Relaxed crystal structures

Y4MgGa12 (Im-3m), relaxed in r2SCAN:
{"group": "Im-3m", "cell": {"a": 8.706}, "sites": [["Y", "8c", 0.25, 0.25, 0.25], ["Mg", "2a", 0, 0, 0], ["Ga", "12d", 0.25, 0, 0.5], ["Ga", "12e", 0.316, 0, 0]]}

YMgSn2 (I-42m), relaxed in r2SCAN:
{"group": "I-42m", "cell": {"a": 8.18, "c": 11.952}, "sites": [["Y", "4d", 0, 0.5, 0.25], ["Y", "4e", 0, 0, 0.1565], ["Mg", "8i", 0.1653, 0.1653, 0.3931], ["Sn", "8f", 0.3198, 0, 0], ["Sn", "8i", 0.1942, 0.1942, 0.661]]}

YCu2Ga2 (P4/nmm), relaxed in r2SCAN:
{"group": "P4/nmm", "origin": 2, "cell": {"a": 4.084, "c": 10.061}, "sites": [["Y", "2c", 0.25, 0.25, 0.2471], ["Cu", "2a", 0.75, 0.25, 0], ["Cu", "2c", 0.25, 0.25, 0.6347], ["Ga", "2b", 0.75, 0.25, 0.5], ["Ga", "2c", 0.25, 0.25, 0.8702]]}
